Relaxed structures: LaNiN

In LaNiN, one N atom in 8 was replaced by O, P or Cl. All runs used one cell of 24 atoms, in which the atoms and the lattice relaxed.

LaNiN (P42/mmc), relaxed in PBEsol:
{"group": "P4_2/mmc", "cell": {"a": 3.653, "c": 7.181}, "sites": [["La", "2e", 0, 0, 0.25], ["N", "2c", 0, 0.5, 0], ["Ni", "2b", 0.5, 0.5, 0]]}

LaNiN (P42/mmc), relaxed in r2SCAN+rVV10:
{"group": "P4_2/mmc", "cell": {"a": 3.679, "c": 7.219}, "sites": [["La", "2e", 0, 0, 0.25], ["N", "2c", 0, 0.5, 0], ["Ni", "2b", 0.5, 0.5, 0]]}

LaNiN (P42/mmc), relaxed in HSE06:
{"group": "P4_2/mmc", "cell": {"a": 3.71, "c": 7.146}, "sites": [["La", "2e", 0, 0, 0.25], ["N", "2c", 0, 0.5, 0], ["Ni", "2b", 0.5, 0.5, 0]]}

LaNiN (P42/mmc), relaxed in HSE12s:
{"group": "P4_2/mmc", "cell": {"a": 3.717, "c": 7.132}, "sites": [["La", "2e", 0, 0, 0.25], ["N", "2c", 0, 0.5, 0], ["Ni", "2b", 0.5, 0.5, 0]]}

O substituting for N in LaNiN (P42/mmc), 1 in 8, relaxed in r2SCAN:
{"group": "Immm", "cell": {"a": 7.381, "b": 7.396, "c": 14.465}, "sites": [["La", "8m", 0.2471, 0, 0.3742], ["La", "8m", 0.2493, 0, 0.1254], ["N", "2b", 0, 0.5, 0.5], ["N", "2c", 0, 0, 0.5], ["N", "2d", 0, 0.5, 0], ["N", "8k", 0.25, 0.25, 0.25], ["Ni", "4g", 0, 0.2557, 0], ["Ni", "4h", 0, 0.2504, 0.5], ["Ni", "8l", 0, 0.2509, 0.2494], ["O", "2a", 0, 0, 0]]}

O substituting for N in LaNiN (P42/mmc), 1 in 8, relaxed in PBEsol:
{"group": "Immm", "cell": {"a": 7.299, "b": 7.329, "c": 14.335}, "sites": [["La", "8m", 0.2476, 0, 0.3743], ["La", "8m", 0.2485, 0, 0.125], ["N", "2b", 0, 0.5, 0.5], ["N", "2c", 0, 0, 0.5], ["N", "2d", 0, 0.5, 0], ["N", "8k", 0.25, 0.25, 0.25], ["Ni", "4g", 0, 0.2557, 0], ["Ni", "4h", 0, 0.2502, 0.5], ["Ni", "8l", 0, 0.2514, 0.2496], ["O", "2a", 0, 0, 0]]}

O substituting for N in LaNiN (P42/mmc), 1 in 8, relaxed in r2SCAN+rVV10:
{"group": "Immm", "cell": {"a": 7.359, "b": 7.371, "c": 14.414}, "sites": [["La", "8m", 0.2477, 0.5, 0.1257], ["La", "8m", 0.249, 0.5, 0.3748], ["N", "2a", 0, 0, 0], ["N", "2c", 0, 0, 0.5], ["N", "2d", 0, 0.5, 0], ["N", "8k", 0.25, 0.25, 0.25], ["Ni", "4g", 0, 0.2497, 0], ["Ni", "4h", 0, 0.2445, 0.5], ["Ni", "8l", 0, 0.249, 0.2506], ["O", "2b", 0, 0.5, 0.5]]}

O substituting for N in LaNiN (P42/mmc), 1 in 8, relaxed in HSE06:
{"group": "Immm", "cell": {"a": 7.402, "b": 7.432, "c": 14.323}, "sites": [["La", "8l", 0, 0.249, 0.126], ["La", "8l", 0, 0.2523, 0.3745], ["N", "2a", 0, 0, 0], ["N", "2b", 0, 0.5, 0.5], ["N", "2c", 0, 0, 0.5], ["N", "8k", 0.25, 0.25, 0.25], ["Ni", "4e", 0.2496, 0, 0], ["Ni", "4f", 0.2462, 0, 0.5], ["Ni", "8m", 0.2494, 0, 0.2507], ["O", "2d", 0, 0.5, 0]]}

O substituting for N in LaNiN (P42/mmc), 1 in 8, relaxed in HSE12s:
{"group": "Immm", "cell": {"a": 7.401, "b": 7.442, "c": 14.326}, "sites": [["La", "8l", 0, 0.2485, 0.1264], ["La", "8l", 0, 0.2519, 0.3748], ["N", "2a", 0, 0, 0], ["N", "2b", 0, 0.5, 0.5], ["N", "2c", 0, 0, 0.5], ["N", "8k", 0.25, 0.25, 0.25], ["Ni", "4e", 0.2495, 0, 0], ["Ni", "4f", 0.2474, 0, 0.5], ["Ni", "8m", 0.2494, 0, 0.2507], ["O", "2d", 0, 0.5, 0]]}

P substituting for N in LaNiN (P42/mmc), 1 in 8, relaxed in r2SCAN:
{"group": "Immm", "cell": {"a": 7.489, "b": 7.553, "c": 14.654}, "sites": [["La", "8m", 0.2285, 0, 0.1339], ["La", "8m", 0.2452, 0.5, 0.1249], ["N", "2a", 0, 0, 0], ["N", "2c", 0, 0, 0.5], ["N", "2d", 0, 0.5, 0], ["N", "8k", 0.25, 0.25, 0.25], ["Ni", "4g", 0, 0.2495, 0], ["Ni", "4h", 0, 0.2312, 0.5], ["Ni", "8l", 0, 0.2534, 0.2516], ["P", "2b", 0, 0.5, 0.5]]}

P substituting for N in LaNiN (P42/mmc), 1 in 8, relaxed in PBEsol:
{"group": "Immm", "cell": {"a": 7.379, "b": 7.51, "c": 14.505}, "sites": [["La", "8m", 0.2282, 0.5, 0.3661], ["La", "8m", 0.2457, 0, 0.375], ["N", "2b", 0, 0.5, 0.5], ["N", "2c", 0, 0, 0.5], ["N", "2d", 0, 0.5, 0], ["N", "8k", 0.25, 0.25, 0.25], ["Ni", "4g", 0, 0.2687, 0], ["Ni", "4h", 0, 0.2503, 0.5], ["Ni", "8l", 0, 0.2454, 0.2475], ["P", "2a", 0, 0, 0]]}

P substituting for N in LaNiN (P42/mmc), 1 in 8, relaxed in r2SCAN+rVV10:
{"group": "Immm", "cell": {"a": 7.459, "b": 7.532, "c": 14.6}, "sites": [["La", "8m", 0.2283, 0.5, 0.3661], ["La", "8m", 0.2453, 0, 0.375], ["N", "2b", 0, 0.5, 0.5], ["N", "2c", 0, 0, 0.5], ["N", "2d", 0, 0.5, 0], ["N", "8k", 0.25, 0.25, 0.25], ["Ni", "4g", 0, 0.2686, 0], ["Ni", "4h", 0, 0.2503, 0.5], ["Ni", "8l", 0, 0.2463, 0.2481], ["P", "2a", 0, 0, 0]]}

P substituting for N in LaNiN (P42/mmc), 1 in 8, relaxed in HSE06:
{"group": "Immm", "cell": {"a": 7.554, "b": 7.565, "c": 14.47}, "sites": [["La", "8m", 0.2277, 0.5, 0.3663], ["La", "8m", 0.2451, 0, 0.3754], ["N", "2b", 0, 0.5, 0.5], ["N", "2c", 0, 0, 0.5], ["N", "2d", 0, 0.5, 0], ["N", "8k", 0.25, 0.25, 0.25], ["Ni", "4g", 0, 0.2684, 0], ["Ni", "4h", 0, 0.2501, 0.5], ["Ni", "8l", 0, 0.2472, 0.2483], ["P", "2a", 0, 0, 0]]}

P substituting for N in LaNiN (P42/mmc), 1 in 8, relaxed in HSE12s:
{"group": "Immm", "cell": {"a": 7.567, "b": 7.571, "c": 14.458}, "sites": [["La", "8m", 0.2276, 0, 0.1338], ["La", "8m", 0.2454, 0.5, 0.1244], ["N", "2a", 0, 0, 0], ["N", "2c", 0, 0, 0.5], ["N", "2d", 0, 0.5, 0], ["N", "8k", 0.25, 0.25, 0.25], ["Ni", "4g", 0, 0.25, 0], ["Ni", "4h", 0, 0.2316, 0.5], ["Ni", "8l", 0, 0.253, 0.2514], ["P", "2b", 0, 0.5, 0.5]]}

Cl substituting for N in LaNiN (P42/mmc), 1 in 8, relaxed in r2SCAN:
24
Lattice="0 7.4724 -0.0057 -7.4753 0 0 3.7377 3.7306 7.3739" pbc="T T T"
N -3.746 5.506 0.002
N -0.009 5.683 0.009
Ni -5.467 1.859 0.305
Ni -2.026 1.859 0.305
La -3.746 3.814 1.84
La -3.746 7.404 1.826
La -0.009 3.844 1.959
La -0.009 7.356 1.968
Ni -5.627 1.865 3.559
Ni -1.866 1.865 3.559
N -1.782 3.734 3.721
N 1.764 3.734 3.721
Ni -5.578 5.6 3.682
Ni -1.915 5.6 3.682
N -5.583 7.468 3.686
N -1.909 7.468 3.686
La -3.746 3.544 5.301
La -3.746 7.631 5.323
La -0.009 3.697 5.539
La -0.009 7.495 5.543
Cl -3.746 5.574 7.21
N -0.009 5.659 7.294
Ni -1.9 9.351 7.325
Ni 1.882 9.351 7.325

Cl substituting for N in LaNiN (P42/mmc), 1 in 8, relaxed in PBEsol:
24
Lattice="0 7.3766 -0.006 -7.4117 0 0 3.7059 3.6823 7.2925" pbc="T T T"
Ni -5.43 1.836 0.337
Ni -1.999 1.836 0.337
La -3.714 3.766 1.834
La -3.714 7.308 1.806
La -0.009 3.797 1.91
La -0.009 7.263 1.93
Ni -5.592 1.84 3.506
Ni -1.837 1.84 3.506
N -5.519 7.373 3.634
N -1.909 7.373 3.634
N -1.755 3.686 3.673
N 1.737 3.686 3.673
Ni -5.543 5.528 3.651
Ni -1.886 5.528 3.651
La -3.714 3.499 5.245
La -3.714 7.529 5.279
La -0.009 3.657 5.483
La -0.009 7.384 5.476
Cl -3.714 5.492 7.124
N -0.009 5.604 7.229
Ni -1.876 9.226 7.245
Ni 1.859 9.226 7.245
N -0.009 9.106 7.286
N 3.697 9.313 7.279

Cl substituting for N in LaNiN (P42/mmc), 1 in 8, relaxed in r2SCAN+rVV10:
24
Lattice="0 7.4451 -0.0046 -7.4526 0 0 3.7263 3.718 7.3414" pbc="T T T"
N -3.735 5.491 -0.001
N -0.009 5.663 0.006
Ni -5.454 1.856 0.312
Ni -2.015 1.856 0.312
La -3.735 3.799 1.841
La -3.735 7.376 1.82
La -0.009 3.831 1.94
La -0.009 7.329 1.954
Ni -5.614 1.858 3.539
Ni -1.856 1.858 3.539
N -1.777 3.721 3.701
N 1.76 3.721 3.701
Ni -5.562 5.58 3.67
Ni -1.908 5.58 3.67
N -5.567 7.442 3.67
N -1.903 7.442 3.67
La -3.735 3.528 5.281
La -3.735 7.606 5.307
La -0.009 3.689 5.517
La -0.009 7.466 5.514
Cl -3.735 5.551 7.173
N -0.009 5.64 7.269
Ni -1.89 9.314 7.294
Ni 1.873 9.314 7.294

Cl substituting for N in LaNiN (P42/mmc), 1 in 8, relaxed in HSE06:
24
Lattice="0 7.5212 0.0028 -7.5064 0 0 3.7532 3.7632 7.289" pbc="T T T"
N -3.762 5.579 0.011
N -0.009 5.694 0.037
Ni -5.503 1.909 0.225
Ni -2.021 1.909 0.225
La -3.762 3.847 1.829
La -3.762 7.459 1.809
La -0.009 3.879 1.943
La -0.009 7.382 1.959
Ni -5.656 1.876 3.558
Ni -1.868 1.876 3.558
N -5.611 7.517 3.633
N -1.912 7.517 3.633
N -1.812 3.758 3.667
N 1.795 3.758 3.667
Ni -5.611 5.638 3.663
Ni -1.913 5.638 3.663
La -3.762 3.548 5.249
La -3.762 7.68 5.269
La -0.009 3.739 5.476
La -0.009 7.572 5.482
Cl -3.762 5.597 7.123
N -0.009 5.702 7.253
Ni -1.903 9.407 7.257
Ni 1.885 9.407 7.257

Cl substituting for N in LaNiN (P42/mmc), 1 in 8, relaxed in HSE12s:
24
Lattice="0 7.5336 0.0036 -7.5297 0 0 3.7649 3.7702 7.2793" pbc="T T T"
N -3.774 5.62 0.012
N -0.009 5.682 0.024
Ni -5.52 1.916 0.161
Ni -2.027 1.916 0.161
La -3.774 3.848 1.821
La -3.774 7.48 1.807
La -0.009 3.892 1.949
La -0.009 7.382 1.966
Ni -1.866 1.88 3.577
Ni 1.849 1.88 3.577
N -5.639 7.529 3.626
N -1.909 7.529 3.626
N -1.839 3.764 3.651
N 1.821 3.764 3.651
Ni -1.908 5.647 3.667
Ni 1.891 5.647 3.667
La -3.774 3.56 5.253
La -3.774 7.691 5.265
La -0.009 3.745 5.471
La -0.009 7.59 5.477
Cl -3.774 5.608 7.146
N -0.009 5.706 7.259
Ni -1.907 9.419 7.262
Ni 1.889 9.419 7.262
